Relaxed structures from a DFT study of interstitial H in amorphous In-Ga-Zn oxide (In:Ga:Zn = 1:3:6)

They can include metastable forms and reference structures, such as a clean host or a free molecule. Learned potentials proposed many of the starting structures, and made any amorphous part.

A periodic cell (Ga21HIn7O84Zn42, charge -1), relaxed in r2SCAN:
155
Lattice="12.3624 0 0 0 12.3624 0 0 0 12.3624" pbc="T T T"
Zn 10.495 8.331 0.099
O 4.191 10.755 0.121
Zn 11.225 3.058 0.239
Ga 6.596 3.86 0.423
In 2.883 8.222 0.51
Ga 5.597 9.636 0.734
Zn 10.698 12.172 0.723
O 7.42 2.259 0.838
O 8.672 8.409 0.801
Ga 1.199 0.958 0.937
O 7.335 5.469 0.935
Zn 6.189 0.709 1.108
O 2.415 3.636 1.12
Zn 3.469 5.272 1.149
Zn 8.447 10.381 1.113
O 6.657 11.116 1.126
O 0.131 11.8 1.14
Zn 10.03 5.532 1.33
O 12.087 5.531 1.434
O 9.906 3.611 1.481
O 2.88 0.742 1.599
O 5.122 4.158 1.607
Ga 3.322 11.326 1.661
O 0.111 2.212 1.77
Ga 0.39 7.211 1.828
O 4.55 8.547 1.778
O 11.572 8.762 1.764
O 2.094 9.902 1.756
O 9.35 0.428 1.961
Ga 8.868 2.25 2.018
O 2.364 6.653 2.002
Ga 0.31 10.22 2.04
Zn 3.866 2.504 2.148
Zn 0.864 4.186 2.2
Ga 6.159 5.513 2.556
Zn 8.482 7.908 2.658
O 5.501 1.384 2.87
O 6.745 7.187 3.095
O 9.583 6.321 3.167
O 8.758 9.872 3.18
O 4.287 11.117 3.199
O 7.213 4.331 3.526
Zn 4.149 9.216 3.591
Ga 0.003 2.055 3.656
O 0.387 7.232 3.735
O 8.478 2.032 3.842
Zn 2.384 6.673 3.924
O 12.274 10.409 3.862
O 0.318 3.819 4.049
In 9.078 12.354 3.958
Zn 6.593 2.581 4.057
O 3.533 2.988 4.073
O 4.851 5.755 4.051
Ga 5.182 0.029 4.156
O 1.259 0.792 4.179
Zn 10.438 9.552 4.217
Ga 8.407 5.417 4.381
O 10.944 1.309 4.531
Zn 11.105 6.473 4.513
Zn 7.378 9.978 4.564
O 6.978 11.943 4.622
O 2.744 8.453 4.746
Zn 0.812 8.918 4.686
O 5.696 9.115 4.784
Ga 5.896 7.196 4.871
Ga 2.7 1.587 5.031
Ga 3.966 4.471 5.063
Zn 12.06 12.021 5.072
Zn 9.678 2.648 5.337
O 10.099 11.19 5.295
O 9.655 4.562 5.388
O 2.492 5.49 5.398
O 10.385 8.108 5.485
O 4.102 0.537 5.574
O 7.49 6.491 5.583
O 6.608 2.225 5.96
In 0.862 4.412 6.052
O 1.794 2.53 6.346
O 11.817 5.896 6.316
Zn 7.163 0.433 6.467
O 4.864 7.432 6.464
Zn 8.63 7.731 6.523
O 7.769 9.453 6.483
Ga 2.811 8.307 6.635
O 0.822 8.962 6.662
O 4.466 4.161 6.9
In 5.618 9.457 7.033
Zn 9.36 10.509 7.011
O 0.064 12.036 7.001
Zn 10.108 5.184 7.148
O 9.725 2.388 7.244
O 3.517 9.883 7.275
Ga 6.025 3.196 7.372
In 11.516 7.744 7.419
O 5.94 11.559 7.465
O 8.671 12.251 7.579
Zn 1.095 1.19 7.654
Zn 4.271 6.062 7.652
Ga 0.318 10.409 7.812
Zn 4.427 0.35 7.891
Zn 10.509 0.722 7.926
O 9.613 6.924 7.968
O 2.626 7.054 7.953
O 7.405 4.213 8.104
O 10.905 9.79 8.086
Zn 2.809 3.256 8.223
O 1.179 4.384 8.215
O 2.823 1.328 8.48
Ga 8.903 3.215 8.647
O 5.561 1.994 8.684
O 12.049 1.828 8.827
Zn 7.324 11.435 8.835
O 10.207 4.503 9.044
O 5.474 8.953 9.118
Zn 1.459 6.125 9.154
Zn 12.01 3.71 9.301
O 5.072 5.869 9.4
O 12.144 7.136 9.352
In 3.356 9.963 9.374
O 1.231 10.172 9.357
Zn 6.993 5.444 9.499
O 8.456 9.968 9.456
O 10.602 12.074 9.682
O 4.069 11.837 9.791
Zn 9.934 6.419 9.926
Ga 10.211 10.257 9.925
Zn 7.21 8.669 10.008
O 8.254 2.311 10.104
O 3.239 3.412 10.294
O 7.943 6.823 10.339
Zn 3.231 1.186 10.446
Ga 6.342 1.96 10.364
O 6.989 0.059 10.488
Zn 12.114 0.876 10.493
Zn 4.739 7.568 10.519
Zn 0.614 8.612 10.501
Ga 4.435 4.715 10.724
H 1.702 5.708 10.724
O 3.031 8.508 10.812
In 9.018 0.53 10.925
O 6.141 3.882 10.984
O 11.231 9.288 11.015
O 12.317 3.934 11.277
Zn 5.289 11.81 11.275
O 1.451 1.291 11.473
Zn 1.783 3.385 11.602
Zn 0.028 5.909 11.662
O 5.108 1.404 11.753
O 10.746 1.363 11.84
O 6.155 8.478 11.762
O 4.182 6.071 11.93
O 10.432 6.39 11.868
O 9.441 11.148 12.021
Zn 7.529 7.084 12.265
O 0.892 7.638 12.343

A periodic cell (Ga21HIn7O84Zn42, charge -1), relaxed in HSE06:
155
Lattice="12.3624 0 0 0 12.3624 0 0 0 12.3624" pbc="T T T"
Zn 10.496 8.341 0.092
O 4.196 10.775 0.121
Zn 11.213 3.045 0.227
Ga 6.579 3.857 0.431
In 2.871 8.258 0.514
Ga 5.589 9.646 0.721
O 8.676 8.391 0.803
Zn 10.683 12.206 0.753
Ga 1.196 0.956 0.941
O 7.429 2.286 0.88
O 7.311 5.466 0.934
Zn 6.217 0.714 1.123
O 2.409 3.647 1.12
Zn 3.459 5.284 1.142
Zn 8.433 10.358 1.133
O 6.652 11.107 1.138
O 0.12 11.811 1.148
Zn 10.056 5.538 1.335
O 12.104 5.548 1.426
O 9.922 3.622 1.486
O 2.876 0.745 1.593
O 5.114 4.166 1.616
O 11.592 8.769 1.747
O 2.09 9.928 1.743
Ga 3.331 11.336 1.66
O 0.112 2.211 1.772
Ga 0.404 7.225 1.816
O 4.534 8.575 1.767
O 9.361 0.473 2.002
Ga 8.871 2.287 2.049
O 2.368 6.679 1.994
Ga 0.311 10.232 2.035
Zn 3.865 2.512 2.154
Zn 0.851 4.184 2.196
Ga 6.163 5.503 2.564
Zn 8.467 7.891 2.658
O 5.508 1.388 2.882
O 6.727 7.181 3.091
O 9.588 6.319 3.172
O 8.75 9.839 3.189
O 4.282 11.129 3.201
O 7.225 4.332 3.528
Zn 4.165 9.23 3.595
Ga 0.009 2.059 3.657
O 0.391 7.247 3.722
O 8.492 2.056 3.874
Zn 2.379 6.689 3.919
O 12.279 10.404 3.856
In 9.078 0.029 3.975
O 0.319 3.818 4.048
Zn 6.601 2.584 4.073
O 3.542 2.985 4.084
O 4.87 5.74 4.073
Ga 5.182 0.035 4.154
O 1.265 0.801 4.172
Zn 10.436 9.562 4.207
Ga 8.419 5.411 4.382
O 10.96 1.324 4.547
Zn 11.115 6.49 4.514
Zn 7.376 9.99 4.572
O 6.983 11.953 4.616
Zn 0.827 8.924 4.684
O 2.756 8.454 4.752
O 5.702 9.108 4.79
Ga 5.909 7.191 4.871
Ga 2.701 1.59 5.029
Ga 3.966 4.469 5.068
Zn 12.072 12.024 5.061
O 10.096 11.205 5.268
Zn 9.703 2.662 5.362
O 9.659 4.571 5.401
O 2.487 5.479 5.371
O 10.403 8.122 5.489
O 4.095 0.533 5.565
O 7.51 6.499 5.566
O 6.584 2.218 5.974
In 0.867 4.421 6.04
O 1.778 2.536 6.327
O 11.825 5.896 6.314
Zn 7.142 0.424 6.471
O 4.891 7.431 6.466
Zn 8.643 7.732 6.516
O 7.769 9.447 6.488
Ga 2.813 8.303 6.636
O 0.831 8.948 6.66
O 4.462 4.156 6.903
In 5.62 9.444 7.036
Zn 9.367 10.511 6.976
O 0.101 12.009 6.981
Zn 10.116 5.193 7.158
O 9.705 2.386 7.267
O 3.524 9.864 7.29
Ga 6.015 3.188 7.386
In 11.524 7.741 7.411
O 5.931 11.541 7.463
Zn 1.073 1.197 7.628
O 8.668 12.238 7.561
Zn 4.295 6.068 7.651
Ga 0.342 10.396 7.8
Zn 4.423 0.342 7.886
Zn 10.479 0.726 7.948
O 2.635 7.032 7.929
O 9.63 6.934 7.967
O 7.393 4.197 8.123
O 10.919 9.794 8.061
Zn 2.8 3.253 8.209
O 1.163 4.37 8.2
O 2.809 1.325 8.444
O 5.557 1.987 8.697
Ga 8.89 3.211 8.667
O 12.041 1.81 8.827
Zn 7.331 11.419 8.821
O 10.195 4.497 9.044
Zn 1.454 6.116 9.127
O 5.478 8.949 9.115
Zn 12.002 3.696 9.3
O 12.162 7.151 9.329
O 1.245 10.159 9.348
O 5.065 5.853 9.404
In 3.366 9.953 9.378
Zn 6.976 5.421 9.526
O 8.457 9.957 9.462
O 10.575 12.062 9.687
O 4.037 11.839 9.79
Zn 9.918 6.411 9.928
Ga 10.219 10.238 9.866
Zn 7.208 8.66 10.009
O 8.257 2.285 10.115
O 3.232 3.393 10.29
O 7.935 6.811 10.339
Zn 3.155 1.164 10.396
Ga 6.353 1.946 10.37
O 6.99 0.04 10.469
Zn 12.091 0.87 10.498
Zn 4.742 7.551 10.538
Zn 0.593 8.62 10.496
Ga 4.431 4.69 10.716
H 1.698 5.698 10.721
O 3.066 8.526 10.83
In 9.004 0.492 10.938
O 6.139 3.873 10.99
O 11.209 9.296 10.995
O 12.312 3.925 11.272
Zn 5.269 11.837 11.262
O 1.435 1.284 11.476
Zn 1.78 3.388 11.607
Zn 0.032 5.91 11.661
O 5.173 1.403 11.788
O 10.724 1.359 11.83
O 6.156 8.479 11.767
O 4.177 6.041 11.913
O 10.442 6.397 11.862
O 9.43 11.167 12.08
Zn 7.527 7.08 12.267
O 0.904 7.657 12.333
